Relaxed structures from a DFT study of Ru at the Σ5 (210)[001] symmetric tilt grain boundary in fcc Cu

They can include metastable forms and reference structures, such as a clean host or a free molecule. Learned potentials proposed many of the starting structures, and made any amorphous part.

A slab (Cu179Ru, net moment 1.6 μB), relaxed in r2SCAN with the first 30 atoms held:
180
Lattice="10.727 0 0 3.5757 7.9954 0 0 0 36.25" pbc="T T F"
Cu 2.678 0.809 16.051
Cu 6.254 0.809 16.051
Cu 9.829 0.809 16.051
Cu 4.466 4.806 16.051
Cu 8.042 4.806 16.051
Cu 11.617 4.806 16.051
Cu 4.466 2.399 16.594
Cu 8.042 2.399 16.594
Cu 11.617 2.399 16.594
Cu 6.254 6.396 16.594
Cu 9.829 6.396 16.594
Cu 13.405 6.396 16.594
Cu 2.678 3.949 17.728
Cu 6.254 3.949 17.728
Cu 9.829 3.949 17.728
Cu 4.466 7.947 17.728
Cu 8.042 7.947 17.728
Cu 11.617 7.947 17.728
Cu 4.466 2.401 18.861
Cu 8.042 2.401 18.861
Cu 11.617 2.401 18.861
Cu 6.254 6.399 18.861
Cu 9.829 6.399 18.861
Cu 13.405 6.399 18.861
Cu 2.678 0.811 19.405
Cu 6.254 0.811 19.405
Cu 9.829 0.811 19.405
Cu 4.466 4.809 19.405
Cu 8.042 4.809 19.405
Cu 11.617 4.809 19.405
Cu 0.923 1.577 6.442
Cu 8.006 1.567 6.444
Cu 4.459 1.623 6.484
Cu 2.692 5.619 6.493
Cu 6.239 5.623 6.49
Cu 9.821 5.673 6.483
Ru 9.821 3.205 7.056
Cu 2.666 3.199 7.152
Cu 6.263 3.198 7.152
Cu 4.471 7.19 7.169
Cu 8.022 7.215 7.165
Cu 11.621 7.194 7.17
Cu 2.674 0.789 7.922
Cu 6.245 0.78 7.91
Cu 9.832 0.76 7.896
Cu 4.465 4.772 7.914
Cu 8.017 4.812 7.919
Cu 11.633 4.807 7.917
Cu 4.464 2.42 8.763
Cu 8.043 2.417 8.753
Cu 11.608 2.419 8.752
Cu 6.246 6.422 8.777
Cu 9.822 6.428 8.775
Cu 13.411 6.412 8.782
Cu 9.826 4.021 9.541
Cu 0.886 0.022 9.565
Cu 4.461 0.02 9.568
Cu 8.043 0.017 9.559
Cu 2.677 4.007 9.56
Cu 6.25 4.011 9.557
Cu 6.255 1.606 10.345
Cu 9.826 1.61 10.343
Cu 2.673 1.608 10.352
Cu 4.466 5.602 10.355
Cu 8.036 5.607 10.355
Cu 11.615 5.607 10.354
Cu 4.465 3.204 11.156
Cu 8.042 3.206 11.154
Cu 11.612 3.206 11.154
Cu 6.25 7.205 11.164
Cu 9.829 7.206 11.162
Cu 13.405 7.206 11.16
Cu 8.044 0.813 11.949
Cu 2.676 4.807 11.949
Cu 9.828 4.808 11.945
Cu 0.886 0.813 11.952
Cu 4.464 0.813 11.956
Cu 6.254 4.807 11.952
Cu 2.675 2.417 12.756
Cu 6.255 2.416 12.754
Cu 9.828 2.417 12.755
Cu 4.465 6.414 12.759
Cu 8.041 6.416 12.758
Cu 11.616 6.413 12.759
Cu 2.675 0.018 13.566
Cu 6.256 0.018 13.564
Cu 9.828 0.017 13.567
Cu 4.465 4.014 13.563
Cu 8.041 4.015 13.563
Cu 11.615 4.015 13.564
Cu 0.889 1.601 14.327
Cu 4.466 1.602 14.327
Cu 8.04 1.602 14.326
Cu 2.677 5.599 14.326
Cu 6.254 5.598 14.326
Cu 9.827 5.599 14.326
Cu 2.678 3.241 15.162
Cu 6.254 3.24 15.161
Cu 9.829 3.241 15.162
Cu 4.465 7.238 15.165
Cu 8.042 7.239 15.162
Cu 11.617 7.238 15.164
Cu 2.678 3.24 20.294
Cu 6.254 3.241 20.294
Cu 9.829 3.24 20.294
Cu 4.466 7.239 20.294
Cu 8.042 7.238 20.294
Cu 11.617 7.238 20.294
Cu 0.889 1.602 21.133
Cu 4.466 1.602 21.133
Cu 8.041 1.602 21.133
Cu 2.677 5.599 21.133
Cu 6.253 5.6 21.133
Cu 9.829 5.599 21.133
Cu 2.677 0.018 21.886
Cu 6.252 0.018 21.886
Cu 9.828 0.018 21.886
Cu 4.464 4.016 21.885
Cu 8.04 4.016 21.886
Cu 11.616 4.016 21.886
Cu 2.676 2.418 22.703
Cu 6.251 2.418 22.703
Cu 9.827 2.417 22.703
Cu 4.463 6.415 22.703
Cu 8.039 6.415 22.703
Cu 11.615 6.415 22.703
Cu 0.888 0.81 23.508
Cu 4.463 0.81 23.508
Cu 8.039 0.81 23.508
Cu 2.675 4.808 23.507
Cu 6.251 4.808 23.508
Cu 9.827 4.808 23.507
Cu 4.463 3.211 24.292
Cu 8.039 3.211 24.293
Cu 11.615 3.211 24.292
Cu 6.251 7.209 24.292
Cu 9.827 7.209 24.292
Cu 13.402 7.209 24.292
Cu 2.675 1.607 25.103
Cu 6.251 1.608 25.104
Cu 9.826 1.608 25.104
Cu 4.463 5.605 25.104
Cu 8.039 5.605 25.103
Cu 11.614 5.605 25.104
Cu 0.886 0.004 25.905
Cu 4.462 0.004 25.905
Cu 8.038 0.005 25.906
Cu 2.674 4.002 25.905
Cu 6.25 4.002 25.905
Cu 9.826 4.002 25.905
Cu 4.461 2.417 26.695
Cu 8.037 2.417 26.695
Cu 11.613 2.417 26.695
Cu 6.249 6.415 26.694
Cu 9.825 6.415 26.695
Cu 13.4 6.415 26.695
Cu 2.673 0.821 27.49
Cu 6.248 0.821 27.49
Cu 9.824 0.821 27.49
Cu 4.461 4.819 27.49
Cu 8.036 4.819 27.49
Cu 11.612 4.819 27.49
Cu 2.672 3.187 28.344
Cu 6.248 3.186 28.344
Cu 9.824 3.187 28.344
Cu 4.46 7.184 28.345
Cu 8.036 7.184 28.345
Cu 11.611 7.184 28.345
Cu 0.885 1.605 29.09
Cu 4.46 1.605 29.09
Cu 8.036 1.605 29.09
Cu 2.672 5.603 29.09
Cu 6.248 5.603 29.09
Cu 9.824 5.603 29.09
Cu 2.672 0.024 29.768
Cu 6.248 0.024 29.768
Cu 9.824 0.024 29.768
Cu 4.46 4.022 29.768
Cu 8.036 4.022 29.767
Cu 11.611 4.022 29.768

A slab (Cu179Ru, net moment 2.1 μB), relaxed in r2SCAN with the first 30 atoms held:
180
Lattice="10.727 0 0 3.5757 7.9954 0 0 0 36.25" pbc="T T F"
Cu 2.678 0.809 16.051
Cu 6.254 0.809 16.051
Cu 9.829 0.809 16.051
Cu 4.466 4.806 16.051
Cu 8.042 4.806 16.051
Cu 11.617 4.806 16.051
Cu 4.466 2.399 16.594
Cu 8.042 2.399 16.594
Cu 11.617 2.399 16.594
Cu 6.254 6.396 16.594
Cu 9.829 6.396 16.594
Cu 13.405 6.396 16.594
Cu 2.678 3.949 17.728
Cu 6.254 3.949 17.728
Cu 9.829 3.949 17.728
Cu 4.466 7.947 17.728
Cu 8.042 7.947 17.728
Cu 11.617 7.947 17.728
Cu 4.466 2.401 18.861
Cu 8.042 2.401 18.861
Cu 11.617 2.401 18.861
Cu 6.254 6.399 18.861
Cu 9.829 6.399 18.861
Cu 13.405 6.399 18.861
Cu 2.678 0.811 19.405
Cu 6.254 0.811 19.405
Cu 9.829 0.811 19.405
Cu 4.466 4.809 19.405
Cu 8.042 4.809 19.405
Cu 11.617 4.809 19.405
Cu 0.888 1.622 6.489
Cu 4.463 1.622 6.49
Cu 8.039 1.622 6.49
Cu 2.676 5.619 6.491
Cu 6.251 5.62 6.491
Cu 9.826 5.62 6.49
Cu 2.675 3.203 7.163
Cu 6.251 3.203 7.164
Cu 9.827 3.203 7.163
Cu 4.463 7.201 7.164
Cu 8.039 7.201 7.164
Cu 11.614 7.201 7.164
Cu 2.675 0.788 7.912
Cu 6.251 0.788 7.912
Cu 9.827 0.788 7.912
Cu 4.463 4.785 7.913
Cu 8.039 4.785 7.912
Cu 11.614 4.785 7.912
Cu 4.463 2.421 8.767
Cu 8.039 2.422 8.767
Cu 11.615 2.421 8.767
Cu 6.251 6.419 8.768
Cu 9.827 6.419 8.767
Cu 13.403 6.42 8.767
Cu 0.888 0.017 9.561
Cu 4.464 0.017 9.56
Cu 8.04 0.017 9.56
Cu 2.676 4.015 9.56
Cu 6.252 4.015 9.56
Cu 9.827 4.015 9.56
Cu 2.677 1.606 10.35
Cu 6.253 1.606 10.35
Cu 9.828 1.606 10.35
Cu 4.465 5.604 10.351
Cu 8.04 5.604 10.35
Cu 11.616 5.604 10.351
Cu 4.465 3.206 11.157
Cu 8.041 3.206 11.158
Cu 11.616 3.206 11.157
Cu 6.253 7.204 11.158
Cu 9.829 7.204 11.158
Cu 13.404 7.204 11.158
Cu 0.889 0.811 11.953
Cu 4.465 0.811 11.952
Cu 8.041 0.811 11.952
Cu 2.677 4.809 11.952
Cu 6.253 4.809 11.952
Cu 9.829 4.809 11.952
Cu 2.677 2.417 12.756
Cu 6.253 2.417 12.757
Cu 9.829 2.417 12.756
Cu 4.465 6.415 12.757
Cu 8.041 6.415 12.756
Cu 11.616 6.415 12.757
Cu 2.677 0.017 13.565
Cu 6.253 0.017 13.564
Cu 9.828 0.017 13.565
Cu 4.465 4.015 13.564
Cu 8.041 4.015 13.564
Cu 11.616 4.015 13.564
Cu 0.89 1.601 14.328
Cu 4.465 1.602 14.327
Cu 8.041 1.602 14.327
Cu 2.677 5.599 14.327
Cu 6.253 5.599 14.327
Cu 9.828 5.599 14.327
Cu 2.678 3.241 15.162
Cu 6.254 3.241 15.162
Cu 9.83 3.241 15.162
Cu 4.466 7.238 15.163
Cu 8.042 7.239 15.162
Cu 11.617 7.238 15.163
Cu 2.678 3.241 20.293
Cu 6.254 3.24 20.293
Cu 9.83 3.241 20.294
Cu 4.466 7.238 20.293
Cu 8.041 7.238 20.294
Cu 11.618 7.238 20.293
Cu 0.89 1.601 21.132
Cu 4.465 1.602 21.132
Cu 8.041 1.602 21.132
Cu 2.677 5.599 21.133
Cu 6.252 5.599 21.132
Cu 9.83 5.599 21.132
Cu 2.677 0.017 21.888
Cu 6.252 0.018 21.884
Cu 9.829 0.017 21.884
Cu 4.465 4.015 21.885
Cu 8.039 4.016 21.884
Cu 11.617 4.016 21.886
Cu 2.676 2.417 22.701
Cu 6.251 2.417 22.702
Cu 9.828 2.417 22.701
Cu 4.464 6.414 22.703
Cu 8.039 6.413 22.702
Cu 11.617 6.414 22.702
Cu 0.888 0.809 23.506
Cu 4.464 0.809 23.504
Cu 8.04 0.809 23.505
Cu 2.68 4.804 23.509
Cu 6.25 4.808 23.508
Cu 9.826 4.806 23.506
Cu 4.465 3.208 24.294
Cu 8.038 3.211 24.29
Cu 11.616 3.209 24.293
Cu 6.252 7.206 24.296
Cu 9.828 7.207 24.288
Cu 13.403 7.205 24.29
Cu 2.676 1.606 25.102
Cu 6.252 1.607 25.101
Cu 9.825 1.608 25.101
Cu 4.463 5.604 25.108
Cu 8.039 5.607 25.104
Cu 11.616 5.6 25.098
Cu 0.883 0.005 25.899
Cu 4.466 0.006 25.9
Cu 8.039 0.003 25.899
Cu 2.675 3.995 25.911
Cu 6.251 4.005 25.905
Cu 9.825 4.001 25.901
Cu 4.466 2.418 26.699
Cu 8.037 2.419 26.692
Cu 11.609 2.415 26.698
Cu 6.247 6.416 26.7
Cu 9.836 6.412 26.687
Cu 13.394 6.409 26.691
Cu 2.674 0.823 27.483
Cu 6.26 0.819 27.486
Cu 9.815 0.818 27.486
Cu 4.458 4.815 27.493
Cu 8.038 4.828 27.486
Cu 11.615 4.812 27.489
Cu 6.263 3.198 28.335
Cu 9.812 3.195 28.334
Cu 4.445 7.181 28.326
Cu 8.054 7.187 28.325
Cu 11.613 7.185 28.349
Cu 2.674 3.17 28.364
Cu 0.849 1.615 29.101
Cu 4.497 1.621 29.103
Cu 8.039 1.607 29.093
Cu 2.666 5.593 29.087
Cu 6.251 5.607 29.109
Cu 9.832 5.604 29.085
Cu 6.249 0.023 29.772
Cu 9.826 0.014 29.773
Cu 4.473 4.022 29.773
Cu 8.039 4.029 29.772
Cu 11.601 4.015 29.77
Ru 2.673 0.06 29.859

A slab (Cu179Ru, net moment 2.2 μB), relaxed in r2SCAN with the first 30 atoms held:
180
Lattice="10.727 0 0 3.5757 7.9954 0 0 0 36.25" pbc="T T F"
Cu 2.678 0.809 16.051
Cu 6.254 0.809 16.051
Cu 9.829 0.809 16.051
Cu 4.466 4.806 16.051
Cu 8.042 4.806 16.051
Cu 11.617 4.806 16.051
Cu 4.466 2.399 16.594
Cu 8.042 2.399 16.594
Cu 11.617 2.399 16.594
Cu 6.254 6.396 16.594
Cu 9.829 6.396 16.594
Cu 13.405 6.396 16.594
Cu 2.678 3.949 17.728
Cu 6.254 3.949 17.728
Cu 9.829 3.949 17.728
Cu 4.466 7.947 17.728
Cu 8.042 7.947 17.728
Cu 11.617 7.947 17.728
Cu 4.466 2.401 18.861
Cu 8.042 2.401 18.861
Cu 11.617 2.401 18.861
Cu 6.254 6.399 18.861
Cu 9.829 6.399 18.861
Cu 13.405 6.399 18.861
Cu 2.678 0.811 19.405
Cu 6.254 0.811 19.405
Cu 9.829 0.811 19.405
Cu 4.466 4.809 19.405
Cu 8.042 4.809 19.405
Cu 11.617 4.809 19.405
Ru 2.676 0.098 5.655
Cu 6.252 5.65 6.436
Cu 0.843 1.616 6.466
Cu 4.51 1.624 6.461
Cu 8.037 1.627 6.489
Cu 2.645 5.591 6.481
Cu 9.857 5.6 6.482
Cu 2.674 3.17 7.12
Cu 4.409 7.193 7.126
Cu 8.094 7.199 7.124
Cu 6.264 3.222 7.165
Cu 9.816 3.206 7.17
Cu 11.616 7.198 7.17
Cu 6.267 0.793 7.93
Cu 9.809 0.79 7.931
Cu 4.463 4.78 7.89
Cu 8.036 4.806 7.906
Cu 11.618 4.765 7.915
Cu 2.677 0.82 8.01
Cu 4.479 2.43 8.768
Cu 8.038 2.427 8.769
Cu 11.6 2.42 8.777
Cu 6.246 6.412 8.761
Cu 9.835 6.412 8.765
Cu 13.399 6.406 8.763
Cu 2.678 3.999 9.541
Cu 0.874 0.01 9.562
Cu 4.477 0.013 9.559
Cu 8.04 0.013 9.568
Cu 6.254 4.02 9.552
Cu 9.823 4.013 9.562
Cu 4.462 5.597 10.34
Cu 8.041 5.605 10.345
Cu 2.679 1.609 10.367
Cu 6.257 1.608 10.358
Cu 9.822 1.607 10.362
Cu 11.618 5.594 10.35
Cu 4.468 3.206 11.162
Cu 8.038 3.208 11.161
Cu 11.617 3.207 11.165
Cu 6.252 7.203 11.152
Cu 9.83 7.199 11.158
Cu 13.403 7.197 11.157
Cu 2.681 4.801 11.946
Cu 6.251 4.809 11.948
Cu 0.887 0.809 11.954
Cu 4.468 0.808 11.955
Cu 8.04 0.809 11.958
Cu 9.826 4.805 11.954
Cu 2.678 2.416 12.762
Cu 6.253 2.417 12.761
Cu 9.827 2.416 12.761
Cu 4.464 6.412 12.751
Cu 8.039 6.412 12.752
Cu 11.617 6.411 12.754
Cu 2.677 0.015 13.564
Cu 6.252 0.014 13.566
Cu 9.829 0.015 13.566
Cu 4.466 4.015 13.567
Cu 8.039 4.015 13.567
Cu 11.617 4.015 13.568
Cu 0.89 1.6 14.328
Cu 4.466 1.601 14.327
Cu 8.04 1.601 14.328
Cu 2.678 5.598 14.323
Cu 6.253 5.599 14.324
Cu 9.829 5.6 14.325
Cu 2.679 3.242 15.165
Cu 6.254 3.241 15.166
Cu 9.83 3.241 15.163
Cu 4.466 7.237 15.162
Cu 8.041 7.237 15.161
Cu 11.618 7.237 15.162
Cu 2.678 3.241 20.294
Cu 6.254 3.239 20.296
Cu 9.83 3.241 20.295
Cu 4.466 7.239 20.293
Cu 8.042 7.239 20.293
Cu 11.617 7.239 20.293
Cu 0.89 1.602 21.133
Cu 4.464 1.602 21.132
Cu 8.042 1.603 21.134
Cu 2.677 5.601 21.131
Cu 6.253 5.599 21.131
Cu 9.829 5.6 21.133
Cu 2.677 0.018 21.887
Cu 6.252 0.019 21.886
Cu 9.828 0.018 21.886
Cu 4.463 4.016 21.884
Cu 8.041 4.015 21.885
Cu 11.616 4.017 21.886
Cu 2.676 2.418 22.705
Cu 6.25 2.416 22.705
Cu 9.83 2.417 22.705
Cu 4.465 6.417 22.7
Cu 8.038 6.415 22.701
Cu 11.616 6.418 22.701
Cu 0.891 0.811 23.508
Cu 4.461 0.81 23.508
Cu 8.039 0.811 23.509
Cu 2.678 4.811 23.504
Cu 6.251 4.806 23.503
Cu 9.826 4.809 23.506
Cu 4.462 3.211 24.292
Cu 8.039 3.209 24.291
Cu 11.618 3.213 24.294
Cu 6.252 7.207 24.295
Cu 9.824 7.21 24.292
Cu 13.407 7.211 24.292
Cu 2.676 1.606 25.111
Cu 6.245 1.607 25.106
Cu 9.832 1.608 25.106
Cu 4.468 5.608 25.098
Cu 8.035 5.605 25.102
Cu 11.615 5.609 25.096
Cu 0.896 0.008 25.909
Cu 4.453 0.007 25.91
Cu 8.039 0.008 25.904
Cu 2.677 4.009 25.899
Cu 6.247 4.002 25.902
Cu 9.826 4.003 25.902
Cu 4.449 2.415 26.695
Cu 8.038 2.417 26.69
Cu 11.625 2.416 26.693
Cu 6.25 6.426 26.706
Cu 9.821 6.415 26.687
Cu 13.405 6.418 26.687
Cu 6.244 0.816 27.487
Cu 9.832 0.821 27.487
Cu 4.457 4.825 27.483
Cu 8.039 4.821 27.485
Cu 11.615 4.822 27.479
Cu 2.671 0.794 27.557
Cu 2.671 3.183 28.335
Cu 6.251 3.177 28.338
Cu 9.825 3.196 28.336
Cu 4.492 7.2 28.349
Cu 8.005 7.197 28.349
Cu 11.614 7.177 28.327
Cu 6.246 5.575 29.04
Cu 0.874 1.615 29.061
Cu 4.467 1.605 29.059
Cu 8.042 1.608 29.079
Cu 2.687 5.61 29.077
Cu 9.814 5.613 29.08
Cu 6.264 0.021 29.748
Cu 9.812 0.019 29.749
Cu 4.457 4.014 29.757
Cu 8.037 4.021 29.761
Cu 11.616 4.034 29.756
